Relaxed structures: P63/mmc TaS2(0001) on Fm-3m Ir2P(111)

4 cells of TaS2(0001) on 3 of Ir2P(111), with [2-1-10] along [1-21]; the film is strained by +2.0% and +2.0% in the plane and −1.4% along its normal. The learned potential PET-MAD placed the film on the substrate, for up to three pairs of terminations. DFT then relaxed up to 6 Å on each side of the interface, with the rest of the substrate held and the rest of the film rigid, and the same atoms of each slab alone.

The interface (24 Ir, 12 P, 16 S and 8 Ta atoms), relaxed in r2SCAN+rVV10:
60
Lattice="0 6.774 0 -5.8665 -3.387 0 0 0 35.84" pbc="T T F"
Ir -5.863 -1.134 6.809
Ir -3.908 2.253 6.809
Ir -1.952 5.64 6.809
P -3.907 -0.003 7.468
P -5.863 3.384 7.468
P -1.952 3.384 7.468
Ir -5.863 1.127 8.368
Ir -1.952 1.127 8.368
Ir -3.907 4.514 8.368
Ir -3.91 -0.001 9.909
Ir -5.865 3.386 9.909
Ir -1.954 3.386 9.909
P -3.91 -2.257 10.728
P -1.955 1.13 10.728
P 0 4.517 10.728
Ir -1.956 -1.129 11.518
Ir -3.911 2.258 11.518
Ir 0 2.258 11.518
Ir -3.91 -2.251 13.126
Ir -5.862 1.108 13.135
Ir -1.951 1.135 13.12
P -5.862 -1.131 13.915
P -3.909 2.255 13.909
P -1.954 5.635 13.908
Ir -3.881 0.005 14.748
Ir -1.973 3.378 14.745
Ir -0.006 6.769 14.691
Ir -5.856 -1.137 16.301
Ir -3.976 2.277 16.33
Ir -1.896 5.624 16.331
P -3.904 -0.009 17.107
P -0.008 0.03 17.059
P -1.947 3.387 17.118
Ir -1.995 1.149 17.83
Ir -3.878 -2.228 17.917
Ir -5.837 1.034 18.037
S -2.796 1.128 20.014
S -0.004 2.927 19.993
S -2.932 4.508 20.046
S 0 6.038 20.016
Ta -4.886 -2.272 21.494
Ta -1.92 -0.568 21.576
Ta -4.771 1.092 21.572
Ta -1.918 2.803 21.576
S -5.806 -0.589 23.048
S -5.802 2.8 23.041
S -2.859 1.117 23.103
S -2.918 4.499 23.052
S -3.86 -0.582 25.999
S -0.927 1.112 25.999
S -3.86 2.805 25.999
S -0.927 4.499 25.999
Ta -4.839 -2.278 27.522
Ta -1.906 -0.584 27.522
Ta -4.839 1.109 27.522
Ta -1.906 2.803 27.522
S -3.863 -0.583 29.063
S -0.93 1.111 29.063
S -3.863 2.804 29.063
S -0.93 4.498 29.063

The strained slab of P63/mmc TaS2(0001) alone (16 S and 8 Ta atoms), relaxed in r2SCAN+rVV10:
24
Lattice="0 6.774 0 -5.8665 -3.387 0 0 0 22.4" pbc="T T F"
S -5.834 -0.596 6.64
S -2.902 1.097 6.64
S -5.834 2.791 6.638
S -2.902 4.485 6.641
Ta -4.86 -2.292 8.179
Ta -1.922 -0.596 8.179
Ta -4.859 1.098 8.179
Ta -1.923 2.789 8.179
S -5.835 -0.596 9.71
S -2.902 1.097 9.71
S -5.835 2.79 9.711
S -2.902 4.484 9.709
S -3.897 -0.579 12.688
S -0.964 1.115 12.688
S -3.897 2.808 12.688
S -0.964 4.502 12.688
Ta -4.876 -2.275 14.212
Ta -1.943 -0.582 14.212
Ta -4.876 1.112 14.212
Ta -1.943 2.806 14.212
S -3.9 -0.58 15.753
S -0.967 1.114 15.753
S -3.9 2.807 15.753
S -0.967 4.501 15.753
